Relaxed structures from a DFT study of these cases:
- Ge on In's site with added H near the interface of amorphous Al2O3 on bixbyite In2O3(001)
- Ge on In's site near the interface of amorphous Al2O3 on bixbyite In2O3(001)

They can include metastable forms and reference structures, such as a clean host or a free molecule. Learned potentials proposed many of the starting structures, and made any amorphous part.

A periodic cell (Al44HIn48O138, charge +1), relaxed in r2SCAN:
231
Lattice="10.1571 0 0 0 10.1571 0 0 0 26.5713" pbc="T T T"
O 6.487 4.037 0.116
O 1.962 4.536 0.261
O 3.875 9.487 0.34
In 2.674 7.781 0.925
In 0.206 9.843 1.041
In 7.872 2.706 1.1
In 0.078 4.977 1.057
In 7.589 7.765 1.12
In 5.286 0.589 1.236
In 2.701 2.8 1.217
In 5.333 5.439 1.231
O 9.308 1.251 2.083
O 1.19 6.447 2.127
O 6.301 9.109 2.124
O 4.199 4.044 2.227
O 3.996 6.802 2.317
O 1.71 9.179 2.397
O 3.657 1.351 2.539
O 8.732 4.144 2.475
O 6.779 6.346 2.513
O 9.062 8.671 2.453
O 6.498 1.759 2.625
O 1.366 3.641 2.672
In 7.819 0.132 3.301
In 2.648 5.255 3.289
In 0.471 7.775 3.621
In 5.505 7.763 3.64
In 9.964 2.682 3.657
In 4.909 2.687 3.757
In 2.651 0.163 3.967
In 7.777 5.231 4.042
O 3.993 8.725 4.743
O 1.332 1.711 4.818
O 9.099 6.817 4.778
O 6.78 9.197 4.838
O 8.731 1.277 4.861
O 6.427 3.688 4.863
O 3.643 4.152 4.901
O 1.726 6.365 4.866
O 6.305 6.442 5.235
O 1.239 9.117 5.197
O 4.082 1.341 5.275
O 9.19 4.039 5.258
In 0.144 0.504 6.2
In 2.659 2.716 6.198
In 7.778 2.702 6.22
In 5.198 4.909 6.235
In 0.161 5.597 6.183
In 2.658 7.785 6.195
In 7.749 7.794 6.17
In 5.211 9.953 6.172
O 6.337 1.342 7.14
O 1.244 4.059 7.201
O 4.078 6.438 7.203
O 9.172 9.131 7.161
O 8.735 6.383 7.511
O 3.629 9.213 7.532
O 1.697 1.294 7.574
O 9.096 1.735 7.642
O 6.763 4.108 7.646
O 1.33 6.827 7.639
O 6.401 8.739 7.619
O 3.997 3.66 7.662
In 7.745 0.154 8.383
In 2.655 5.247 8.428
In 5.519 2.612 8.684
In 0.469 2.715 8.747
In 4.845 7.798 8.726
In 9.947 7.807 8.731
In 7.802 5.294 9.03
In 2.655 0.172 9.086
O 9.02 3.689 9.849
O 6.403 6.751 9.817
O 6.773 1.276 9.917
O 3.991 1.732 9.932
O 1.309 8.779 9.874
O 8.702 9.208 9.929
O 1.662 4.134 9.979
O 3.595 6.41 9.964
O 1.209 1.378 10.346
O 9.18 6.445 10.306
O 4.076 9.146 10.305
O 6.126 3.906 10.451
H 5.44 3.555 11.077
In 5.169 0.516 11.331
In 7.834 2.63 11.277
In 2.636 2.676 11.349
In 0.104 4.891 11.305
In 5.176 5.771 11.319
In 2.636 7.848 11.298
In 7.726 7.797 11.279
In 0.105 9.991 11.306
O 4.16 4.04 12.117
O 6.268 9.125 12.23
O 1.205 6.44 12.328
O 9.177 1.355 12.391
O 6.398 1.82 12.613
O 8.722 4.106 12.62
O 6.781 6.38 12.598
O 9.08 8.766 12.642
O 1.334 3.66 12.744
O 3.977 6.915 12.714
O 1.662 9.204 12.66
O 3.604 1.314 12.835
In 2.69 5.279 13.384
In 7.651 0.122 13.452
In 0.384 7.742 13.816
In 4.903 2.719 13.892
In 9.981 2.731 13.94
In 5.495 7.753 13.974
In 7.847 5.302 14.148
In 2.547 0.068 14.293
O 3.775 4.235 14.78
O 8.894 6.979 14.861
O 6.973 8.95 14.898
O 4.142 9.044 15.008
O 1.052 1.416 15.079
O 6.697 3.563 15.086
O 8.672 1.127 15.196
O 5.808 1.215 15.185
O 6.076 6.124 15.239
O 2.122 6.298 15.23
O 9.321 4.175 15.326
O 1.094 8.914 15.44
Al 7.244 1.996 15.791
Al 8.003 8.07 15.964
Al 4.769 0.136 16.098
Al 10.131 0.176 16.102
O 3.344 1.185 16.239
Al 6.035 4.738 16.277
Al 3.045 4.924 16.275
O 1.582 3.873 16.396
Al 1.91 2.099 16.729
Al 0.037 4.776 16.723
Al 1.672 7.3 16.673
O 9.131 9.065 16.93
O 4.616 4.086 17.098
O 0.104 6.508 17.187
O 7.47 4.868 17.392
O 7.055 7.586 17.354
O 0.629 1.081 17.531
O 7.291 2.059 17.55
O 2.847 6.119 17.624
O 5.573 9.89 17.582
O 1.463 8.506 18.018
O 9.762 3.933 18.314
Al 8.001 3.457 18.425
Al 7.594 6.313 18.41
Al 9.867 8.139 18.372
O 2.446 2.788 18.454
Al 4.168 3.203 18.556
Al 5.853 8.288 18.581
Al 6.506 0.809 18.717
O 4.137 7.992 18.968
Al 0.757 0.71 19.276
O 5.006 1.812 19.366
Al 1.094 3.593 19.357
Al 3.357 6.223 19.39
O 6.208 6.594 19.4
O 8.905 6.952 19.45
Al 2.599 8.72 19.352
O 4.287 4.57 19.646
O 6.819 9.403 19.596
O 9.742 9.539 19.61
O 6.927 3.916 19.717
O 2.459 0.275 19.754
O 7.716 1.453 20.021
O 0.303 2.197 20.169
O 1.883 4.88 20.257
O 2.1 7.325 20.291
Al 5.942 5.32 20.599
Al 8.235 9.838 20.659
Al 3.936 1.019 20.767
Al 6.495 2.572 20.913
O 4.289 6.269 21.209
Al 8.57 6.788 21.258
Al 3.692 4.25 21.418
O 3.104 2.485 21.503
Al 9.275 2.277 21.569
Al 1.663 6.173 21.637
O 5.543 1.228 21.723
O 7.31 5.682 21.735
O 5.45 3.949 21.784
O 7.902 8.376 21.795
O 3.741 9.503 21.764
O 9.171 0.545 22.012
O 10.055 6.121 22.001
O 7.766 2.955 22.098
Al 3.994 7.728 22.189
O 0.159 3.398 22.506
O 2.506 4.685 22.7
Al 1.839 2.866 22.816
O 1.494 0.983 22.937
O 2.402 7.362 22.854
Al 6.942 4.242 23.08
Al 2.937 0.004 23.194
Al 6.948 8.3 23.337
Al 0.008 0.086 23.394
Al 9.958 4.962 23.402
Al 5.736 1.193 23.469
O 5.223 7.747 23.484
O 0.112 8.58 23.945
O 6.905 10.028 23.974
O 4.112 0.932 24.113
O 6.171 2.736 24.157
O 8.434 4.673 24.168
O 6.123 5.396 24.165
O 7.952 7.378 24.43
Al 1.757 7.717 24.528
O 1.671 3.158 24.6
O 0.855 5.886 24.561
O 2.497 9.364 24.651
O 9.496 1.066 24.776
Al 4.836 6.377 24.878
Al 2.334 4.882 25.141
O 4.117 4.603 25.318
Al 7.492 5.798 25.256
Al 7.928 0.363 25.366
O 3.138 6.827 25.438
Al 9.452 7.778 25.383
Al 0.474 2.262 25.564
Al 5.276 3.284 25.565
Al 3.234 0.486 25.739
O 6.025 6.751 26.282
O 0.877 8.086 26.318
O 8.611 9.156 26.297
O 4.227 2.022 26.426
O 1.597 1.183 26.523
O 6.949 1.18 26.517
O 8.792 6.347 26.539
O 9.597 3.236 26.553

A periodic cell (Al44HIn48O138, net moment 1 μB), relaxed in r2SCAN:
231
Lattice="10.1571 0 0 0 10.1571 0 0 0 26.5713" pbc="T T T"
O 6.492 4.037 0.12
O 1.962 4.525 0.255
O 3.882 9.479 0.342
In 2.678 7.774 0.943
In 7.878 2.7 1.112
In 0.087 4.967 1.071
In 7.601 7.762 1.134
In 0.213 9.837 1.057
In 5.291 0.58 1.244
In 2.708 2.797 1.225
In 5.346 5.44 1.249
O 9.317 1.247 2.084
O 1.2 6.443 2.134
O 6.31 9.104 2.128
O 4.202 4.041 2.224
O 4.006 6.798 2.328
O 1.72 9.173 2.402
O 3.661 1.346 2.535
O 8.743 4.141 2.474
O 6.793 6.346 2.517
O 9.074 8.665 2.46
O 6.507 1.748 2.619
O 1.371 3.64 2.67
In 7.828 0.128 3.319
In 2.656 5.248 3.311
In 0.477 7.766 3.644
In 9.982 2.677 3.675
In 5.519 7.766 3.663
In 4.92 2.685 3.757
In 2.662 0.158 3.981
In 7.792 5.233 4.053
O 1.353 1.708 4.83
O 6.446 3.688 4.822
O 9.104 6.816 4.8
O 4.001 8.726 4.752
O 6.791 9.194 4.848
O 8.749 1.276 4.858
O 3.656 4.14 4.905
O 1.724 6.354 4.874
O 6.317 6.445 5.232
O 1.246 9.112 5.199
O 4.102 1.335 5.256
O 9.213 4.038 5.25
In 0.152 0.497 6.22
In 2.688 2.705 6.23
In 7.791 2.71 6.223
In 5.221 4.905 6.239
In 0.154 5.588 6.224
In 2.664 7.768 6.205
In 7.752 7.783 6.21
In 5.227 9.961 6.202
O 6.379 1.362 7.151
O 1.266 4.049 7.207
O 4.095 6.439 7.195
O 9.181 9.121 7.175
O 3.615 9.17 7.541
O 1.7 1.28 7.584
O 9.119 1.735 7.64
O 6.796 4.126 7.559
O 8.725 6.363 7.552
O 1.329 6.818 7.647
O 6.401 8.757 7.622
H 4.217 1.2 7.75
O 4.022 3.684 7.679
In 7.756 0.171 8.403
In 2.675 5.25 8.441
In 0.495 2.709 8.77
In 5.57 2.709 8.781
In 4.857 7.794 8.754
In 9.947 7.79 8.764
In 2.676 0.176 9.113
In 7.764 5.253 9.095
O 6.411 6.833 9.838
O 6.783 1.286 9.938
O 9.108 3.67 9.871
O 1.325 8.767 9.891
O 8.718 9.22 9.938
O 4.01 1.765 9.985
O 1.705 4.136 9.991
O 3.628 6.392 9.969
O 6.362 4.072 10.306
O 9.187 6.443 10.332
O 4.086 9.166 10.316
O 1.247 1.371 10.361
In 5.186 0.542 11.343
In 7.778 2.717 11.283
In 0.13 4.888 11.308
In 5.243 5.615 11.286
In 2.677 7.832 11.304
In 7.72 7.802 11.283
In 0.115 10.004 11.311
In 2.663 2.693 11.372
O 4.133 4.048 12.181
O 6.277 9.142 12.24
O 1.228 6.44 12.341
O 9.172 1.378 12.38
O 6.418 1.824 12.644
O 8.743 4.126 12.643
O 6.796 6.376 12.61
O 9.089 8.775 12.647
O 4.023 6.889 12.687
O 1.677 9.199 12.669
O 1.345 3.663 12.765
O 3.615 1.312 12.866
In 7.668 0.138 13.439
In 2.728 5.285 13.386
In 0.395 7.747 13.805
In 4.917 2.748 13.869
In 9.98 2.736 13.929
In 5.51 7.756 13.938
In 7.865 5.321 14.155
In 2.559 0.068 14.295
O 3.811 4.26 14.819
O 8.913 6.994 14.879
O 6.975 8.97 14.895
O 4.153 9.041 15.014
O 1.058 1.421 15.089
O 6.711 3.578 15.091
O 8.676 1.135 15.208
O 5.796 1.244 15.211
O 2.126 6.299 15.246
O 9.334 4.176 15.343
O 6.099 6.155 15.259
O 1.101 8.911 15.453
Al 7.245 2.007 15.792
Al 7.998 8.084 15.959
Al 4.775 0.138 16.099
Al 10.133 0.185 16.102
O 3.34 1.167 16.276
Al 6.027 4.749 16.264
Al 3.051 4.94 16.288
O 1.597 3.88 16.424
Al 1.913 2.099 16.732
Al 0.052 4.786 16.727
Al 1.674 7.322 16.665
O 9.134 9.073 16.935
O 4.63 4.099 17.125
O 0.115 6.518 17.206
O 7.465 4.88 17.396
O 7.064 7.606 17.365
O 0.627 1.088 17.539
O 7.302 2.064 17.559
O 2.858 6.137 17.637
O 5.578 9.896 17.59
O 1.466 8.517 18.028
O 9.764 3.945 18.324
Al 8.001 3.475 18.416
Al 7.592 6.322 18.407
Al 9.869 8.138 18.367
O 2.451 2.782 18.473
Al 4.172 3.203 18.562
Al 5.856 8.298 18.583
Al 6.516 0.813 18.719
O 4.145 8.004 18.988
Al 0.759 0.708 19.276
O 5.016 1.817 19.381
Al 1.095 3.592 19.36
Al 3.374 6.233 19.394
O 6.206 6.593 19.402
Al 2.599 8.722 19.359
O 8.903 6.954 19.455
O 6.821 9.407 19.606
O 9.745 9.536 19.617
O 6.932 3.912 19.723
O 4.287 4.57 19.659
O 2.461 0.275 19.768
O 7.722 1.448 20.039
O 0.305 2.195 20.173
O 1.882 4.871 20.275
O 2.107 7.323 20.297
Al 5.945 5.315 20.598
Al 8.239 9.836 20.664
Al 3.939 1.019 20.773
Al 6.494 2.568 20.915
O 4.294 6.27 21.217
Al 8.57 6.786 21.258
Al 3.69 4.249 21.422
O 3.107 2.482 21.514
Al 9.269 2.272 21.564
Al 1.664 6.171 21.64
O 5.544 1.225 21.734
O 7.311 5.68 21.738
O 5.451 3.947 21.789
O 7.904 8.373 21.802
O 3.745 9.501 21.772
O 9.173 0.542 22.02
O 10.055 6.12 22.005
O 7.764 2.953 22.105
Al 3.996 7.726 22.196
O 0.156 3.393 22.507
O 2.509 4.683 22.712
Al 1.836 2.861 22.817
O 1.498 0.978 22.941
O 2.403 7.36 22.86
Al 6.941 4.24 23.083
Al 2.941 0.003 23.2
Al 6.95 8.297 23.344
Al 0.011 0.083 23.399
Al 9.958 4.958 23.404
Al 5.74 1.191 23.478
O 5.225 7.746 23.491
O 0.115 8.577 23.951
O 6.91 10.026 23.98
O 4.117 0.926 24.121
O 6.172 2.736 24.163
O 8.435 4.672 24.171
O 6.127 5.397 24.167
O 7.955 7.375 24.436
Al 1.761 7.713 24.537
O 1.671 3.15 24.599
O 0.856 5.881 24.561
O 2.5 9.36 24.656
O 9.501 1.061 24.781
Al 4.838 6.37 24.887
Al 2.336 4.874 25.137
O 4.119 4.596 25.312
Al 7.493 5.795 25.264
Al 7.934 0.359 25.373
O 3.141 6.821 25.442
Al 9.455 7.774 25.39
Al 0.478 2.257 25.572
Al 5.28 3.28 25.574
Al 3.238 0.481 25.747
O 6.027 6.745 26.286
O 0.883 8.079 26.321
O 8.617 9.152 26.303
O 4.231 2.017 26.429
O 1.602 1.177 26.526
O 6.951 1.18 26.516
O 8.797 6.344 26.542
O 9.597 3.232 26.553

A periodic cell (Al44HIn48O138, charge +1), relaxed in r2SCAN:
231
Lattice="10.1571 0 0 0 10.1571 0 0 0 26.5713" pbc="T T T"
O 9.585 3.171 0.003
O 6.558 4.003 0.124
O 1.957 4.546 0.199
O 3.858 9.412 0.327
In 2.636 7.714 0.899
In 0.081 4.946 1.005
In 7.87 2.665 1.134
In 5.268 5.376 1.139
In 7.572 7.713 1.115
In 0.189 9.792 1.051
In 5.255 0.531 1.242
In 2.703 2.802 1.161
O 9.298 1.205 2.118
O 1.162 6.404 2.127
O 6.287 9.064 2.125
O 4.191 4.001 2.23
O 3.967 6.745 2.273
O 1.689 9.123 2.394
O 3.63 1.32 2.517
O 8.745 4.12 2.478
O 6.736 6.279 2.478
O 9.038 8.626 2.458
O 6.479 1.707 2.631
O 1.373 3.6 2.637
In 7.803 0.097 3.309
In 2.631 5.214 3.281
In 9.97 2.666 3.643
In 0.457 7.732 3.624
In 5.482 7.688 3.594
In 4.891 2.651 3.743
In 2.609 0.144 3.933
In 7.77 5.22 4.016
O 3.953 8.657 4.68
O 1.311 1.694 4.826
O 9.081 6.805 4.8
O 6.766 9.154 4.833
O 8.682 1.273 4.896
O 6.43 3.635 4.864
O 3.639 4.113 4.904
O 1.715 6.331 4.866
O 4.059 1.294 5.246
O 9.218 4.047 5.23
O 6.302 6.415 5.22
O 1.224 9.097 5.193
In 5.146 9.842 6.062
In 0.125 0.481 6.198
In 2.663 2.691 6.218
In 7.838 2.778 6.223
In 5.192 4.89 6.225
In 0.151 5.589 6.208
In 2.64 7.757 6.194
In 7.739 7.768 6.203
O 1.241 4.039 7.207
O 4.095 6.45 7.189
O 9.181 9.112 7.193
O 5.98 1.282 7.353
O 3.624 9.202 7.513
O 1.665 1.278 7.578
O 9.029 1.726 7.64
O 6.788 4.082 7.585
O 8.717 6.358 7.551
O 1.325 6.812 7.643
O 6.406 8.803 7.612
O 3.993 3.693 7.682
H 5.596 0.738 8.06
In 2.661 5.26 8.443
In 7.817 0.133 8.462
In 4.861 7.801 8.744
In 0.484 2.711 8.77
In 9.96 7.775 8.778
In 5.507 2.881 8.913
In 2.658 0.172 9.094
In 7.78 5.273 9.109
O 6.424 6.86 9.838
O 6.781 1.321 9.903
O 4.002 1.756 9.937
O 9.113 3.675 9.868
O 1.334 8.767 9.886
O 1.704 4.139 9.99
O 3.637 6.403 9.964
O 8.749 9.209 9.975
O 9.198 6.444 10.34
O 4.092 9.182 10.29
O 1.244 1.374 10.352
O 6.399 4.134 10.369
In 5.185 0.55 11.341
In 7.812 2.723 11.296
In 0.146 4.897 11.324
In 5.248 5.671 11.319
In 2.687 7.846 11.306
In 7.738 7.805 11.318
In 0.14 10.008 11.342
In 2.661 2.698 11.367
O 4.132 4.069 12.161
O 6.288 9.161 12.231
O 1.242 6.456 12.339
O 9.189 1.393 12.384
O 6.42 1.842 12.61
O 6.809 6.396 12.634
O 8.762 4.144 12.66
O 4.03 6.917 12.697
O 9.11 8.783 12.671
O 1.702 9.216 12.667
O 3.622 1.339 12.848
O 1.36 3.674 12.773
In 7.677 0.161 13.439
In 2.731 5.302 13.398
In 4.934 2.79 13.844
In 0.425 7.751 13.833
In 9.991 2.764 13.955
In 5.507 7.78 13.965
In 7.887 5.34 14.186
In 2.551 0.112 14.298
O 3.869 4.325 14.823
O 8.935 7.007 14.905
O 6.983 8.991 14.881
O 4.155 9.099 15.013
O 1.071 1.466 15.111
O 6.728 3.609 15.072
O 8.685 1.161 15.197
O 5.81 1.292 15.167
O 2.116 6.339 15.236
O 6.11 6.181 15.275
O 9.365 4.201 15.382
O 1.111 8.962 15.441
Al 7.26 2.041 15.787
Al 8.005 8.112 15.947
Al 4.773 0.221 16.072
Al 10.143 0.217 16.113
O 3.346 1.235 16.3
Al 6.018 4.754 16.257
Al 3.099 4.99 16.299
O 1.642 3.939 16.452
Al 1.727 7.367 16.676
Al 1.912 2.151 16.776
Al 0.084 4.815 16.775
O 9.132 9.096 16.923
O 4.637 4.108 17.154
O 0.186 6.546 17.252
O 7.047 7.648 17.345
O 7.474 4.898 17.376
O 7.329 2.116 17.547
O 5.647 9.998 17.518
O 0.61 1.132 17.555
O 3.039 6.264 17.589
O 1.445 8.592 17.99
Al 9.848 8.144 18.343
Al 8.022 3.514 18.43
O 9.793 3.994 18.387
Al 7.469 6.33 18.388
O 2.419 2.833 18.53
Al 5.871 8.441 18.474
Al 4.146 3.24 18.603
Al 6.53 0.882 18.706
O 4.186 8.232 18.942
O 5.949 6.515 19.23
Al 0.727 0.726 19.292
Al 3.792 6.429 19.301
Al 2.581 8.775 19.303
O 5 1.836 19.378
O 8.777 6.979 19.423
Al 1.094 3.602 19.489
O 6.829 9.438 19.566
O 9.732 9.528 19.627
O 6.901 3.94 19.702
O 4.199 4.598 19.711
O 2.425 0.298 19.781
O 7.702 1.473 20.019
O 2.187 7.263 20.105
O 0.269 2.191 20.216
O 1.819 4.731 20.645
Al 5.897 5.298 20.602
Al 8.215 9.879 20.658
Al 3.934 1.021 20.773
Al 6.497 2.581 20.912
O 4.378 6.364 21.193
Al 8.498 6.837 21.233
Al 1.547 6.328 21.442
O 3.091 2.439 21.535
Al 3.622 4.231 21.503
O 5.554 1.219 21.727
Al 9.318 2.299 21.652
O 7.252 5.732 21.689
O 5.439 3.939 21.78
O 7.85 8.416 21.79
O 3.73 9.492 21.764
O 9.994 6.179 21.944
O 9.142 0.558 22.037
O 7.787 3 22.079
Al 3.998 7.735 22.215
O 0.223 3.404 22.591
O 2.352 7.31 22.741
Al 1.905 2.812 22.936
O 1.465 0.944 22.951
Al 6.903 4.234 23.074
O 2.821 4.468 23.094
Al 2.916 10.147 23.183
Al 6.922 8.309 23.345
Al 10.139 0.053 23.4
Al 9.938 4.991 23.363
Al 5.707 1.18 23.474
O 5.203 7.761 23.522
O 0.099 8.541 23.924
O 6.877 10.023 23.991
O 4.083 0.91 24.115
O 8.411 4.692 24.122
O 6.09 5.387 24.15
O 6.157 2.723 24.155
O 7.937 7.373 24.414
O 0.867 5.849 24.494
Al 1.736 7.637 24.466
O 2.503 9.285 24.61
O 1.702 3.009 24.71
O 9.47 1.015 24.79
Al 4.848 6.386 24.891
Al 2.421 4.794 25.03
Al 7.479 5.787 25.238
O 3.135 6.767 25.333
Al 7.902 0.333 25.384
Al 9.439 7.757 25.374
Al 0.453 2.177 25.605
Al 5.327 3.22 25.622
O 4.216 4.604 25.591
Al 3.208 0.414 25.734
O 6.047 6.75 26.273
O 0.87 8.034 26.294
O 8.599 9.124 26.305
O 4.228 1.955 26.428
O 6.922 1.157 26.528
O 8.791 6.319 26.511
O 1.571 1.081 26.554

A periodic cell (Al44HIn48O138, net moment 1 μB), relaxed in r2SCAN:
231
Lattice="10.1571 0 0 0 10.1571 0 0 0 26.5713" pbc="T T T"
O 6.499 4.047 0.106
O 1.968 4.528 0.252
O 3.886 9.484 0.334
In 2.682 7.78 0.936
In 0.218 9.841 1.048
In 7.882 2.707 1.101
In 0.091 4.975 1.063
In 7.605 7.766 1.125
In 5.295 0.586 1.238
In 2.714 2.801 1.224
In 5.352 5.444 1.248
O 9.319 1.252 2.071
O 1.204 6.451 2.125
O 6.313 9.109 2.117
O 4.208 4.045 2.226
O 4.01 6.805 2.319
O 9.078 8.669 2.448
O 1.724 9.18 2.394
O 3.668 1.35 2.537
O 8.747 4.148 2.462
O 6.798 6.352 2.508
O 6.512 1.756 2.611
O 1.382 3.647 2.667
In 7.83 0.131 3.304
In 2.662 5.261 3.302
In 0.481 7.774 3.634
In 9.985 2.683 3.654
In 5.519 7.776 3.652
In 4.924 2.685 3.756
In 2.662 0.165 3.978
In 7.799 5.241 4.04
O 4.003 8.738 4.748
O 8.753 1.276 4.847
O 1.348 1.714 4.82
O 6.447 3.697 4.815
O 9.108 6.824 4.792
O 6.791 9.211 4.842
O 3.662 4.156 4.913
O 1.73 6.361 4.869
O 9.224 4.043 5.236
O 6.317 6.458 5.22
O 1.247 9.119 5.198
O 4.096 1.353 5.279
In 0.145 0.501 6.206
In 2.671 2.727 6.202
In 7.801 2.707 6.186
In 5.22 4.926 6.221
In 0.158 5.6 6.211
In 2.672 7.777 6.195
In 7.754 7.795 6.192
In 5.225 9.978 6.193
O 6.364 1.374 7.157
O 1.269 4.066 7.216
O 4.096 6.436 7.205
O 9.179 9.133 7.18
O 6.827 4.17 7.521
O 8.729 6.377 7.546
O 3.63 9.2 7.54
O 1.698 1.302 7.577
O 9.096 1.739 7.645
O 1.333 6.841 7.644
O 6.401 8.765 7.615
O 4.011 3.641 7.733
In 7.745 0.163 8.403
In 2.663 5.282 8.447
In 5.717 2.748 8.709
In 4.862 7.816 8.747
In 0.472 2.719 8.761
In 9.929 7.791 8.755
H 3.479 2.55 9.05
In 2.575 0.096 9.062
In 7.773 5.281 9.092
O 3.847 1.9 9.698
O 6.402 6.844 9.847
O 9.097 3.669 9.88
O 1.297 8.737 9.915
O 6.695 1.27 9.958
O 1.713 4.124 10.002
O 3.624 6.439 9.972
O 8.698 9.23 9.953
O 6.372 4.075 10.298
O 9.185 6.447 10.339
O 4.055 9.268 10.32
O 1.238 1.356 10.366
In 7.774 2.721 11.298
In 0.122 4.894 11.316
In 5.232 5.612 11.278
In 2.677 7.847 11.326
In 7.723 7.787 11.298
In 0.094 10 11.325
In 5.216 0.5 11.392
In 2.595 2.676 11.427
O 4.115 4.025 12.157
O 1.225 6.441 12.349
O 6.285 9.11 12.273
O 9.158 1.376 12.393
O 6.414 1.815 12.649
O 6.786 6.356 12.616
O 8.737 4.124 12.654
O 4.024 6.886 12.691
O 9.087 8.766 12.666
O 1.669 9.205 12.68
O 3.634 1.295 12.791
O 1.323 3.67 12.799
In 2.724 5.29 13.388
In 7.678 0.122 13.466
In 0.393 7.737 13.823
In 4.921 2.755 13.865
In 9.959 2.733 13.951
In 5.511 7.738 13.955
In 7.859 5.319 14.165
In 2.555 0.062 14.3
O 3.792 4.24 14.809
O 8.904 6.991 14.892
O 6.966 8.966 14.92
O 4.153 9.043 15.003
O 1.058 1.415 15.087
O 6.706 3.575 15.097
O 8.675 1.133 15.221
O 5.794 1.241 15.201
O 2.134 6.3 15.249
O 6.084 6.143 15.271
O 9.321 4.175 15.359
O 1.102 8.907 15.461
Al 7.239 2.005 15.797
Al 7.999 8.082 15.975
Al 4.779 0.133 16.095
Al 10.137 0.177 16.111
O 3.34 1.166 16.256
Al 6.033 4.743 16.281
Al 3.051 4.933 16.287
O 1.592 3.877 16.422
Al 1.915 2.098 16.732
Al 0.048 4.782 16.737
Al 1.679 7.315 16.676
O 9.136 9.07 16.945
O 4.625 4.091 17.119
O 0.118 6.514 17.21
O 7.468 4.875 17.405
O 7.063 7.599 17.373
O 0.632 1.085 17.541
O 7.293 2.063 17.559
O 2.856 6.128 17.639
O 5.575 9.893 17.589
O 1.47 8.513 18.032
O 9.764 3.939 18.329
Al 8.003 3.465 18.426
Al 7.596 6.318 18.418
Al 9.874 8.134 18.376
O 2.453 2.78 18.468
Al 4.173 3.201 18.564
Al 5.856 8.293 18.589
Al 6.512 0.811 18.72
O 4.144 7.997 18.987
Al 0.763 0.706 19.28
O 5.013 1.812 19.376
Al 1.099 3.59 19.36
Al 3.361 6.222 19.399
O 6.21 6.594 19.41
Al 2.604 8.72 19.364
O 8.908 6.952 19.459
O 6.82 9.407 19.607
O 9.748 9.536 19.619
O 6.93 3.911 19.724
O 4.289 4.567 19.658
O 2.464 0.275 19.766
O 7.724 1.451 20.03
O 0.31 2.193 20.174
O 1.884 4.88 20.26
O 2.106 7.324 20.301
Al 5.947 5.316 20.603
Al 8.24 9.836 20.664
Al 3.942 1.018 20.772
Al 6.499 2.569 20.917
O 4.293 6.266 21.217
Al 8.574 6.786 21.263
Al 3.699 4.248 21.424
O 3.111 2.484 21.508
Al 9.276 2.272 21.568
Al 1.666 6.17 21.644
O 5.548 1.225 21.73
O 7.316 5.678 21.737
O 5.455 3.946 21.79
O 7.905 8.374 21.799
O 3.747 9.501 21.767
O 9.175 0.542 22.017
O 10.058 6.118 22.005
O 7.77 2.952 22.102
Al 3.998 7.725 22.195
O 0.161 3.395 22.504
O 2.508 4.684 22.7
Al 1.84 2.862 22.814
O 1.5 0.978 22.931
O 2.406 7.361 22.859
Al 6.946 4.239 23.084
Al 2.942 0.002 23.196
Al 6.952 8.298 23.343
Al 0.015 0.083 23.396
Al 9.96 4.957 23.406
Al 5.742 1.191 23.476
O 5.228 7.749 23.486
O 0.117 8.577 23.941
O 6.913 10.027 23.974
O 4.118 0.929 24.113
O 6.176 2.737 24.157
O 8.437 4.67 24.169
O 6.129 5.399 24.16
O 7.958 7.372 24.428
Al 1.762 7.716 24.537
O 1.677 3.153 24.593
O 0.861 5.879 24.557
O 2.501 9.364 24.652
O 9.506 1.065 24.774
Al 4.84 6.369 24.883
Al 2.34 4.878 25.137
O 4.121 4.596 25.299
Al 7.492 5.793 25.264
Al 7.938 0.364 25.367
O 3.144 6.821 25.435
Al 9.456 7.775 25.383
Al 0.484 2.261 25.567
Al 5.283 3.284 25.567
Al 3.241 0.486 25.742
O 6.029 6.747 26.278
O 0.886 8.078 26.309
O 8.62 9.155 26.292
O 4.236 2.022 26.423
O 1.609 1.181 26.518
O 6.953 1.187 26.505
O 9.603 3.238 26.544
O 8.8 6.347 26.534
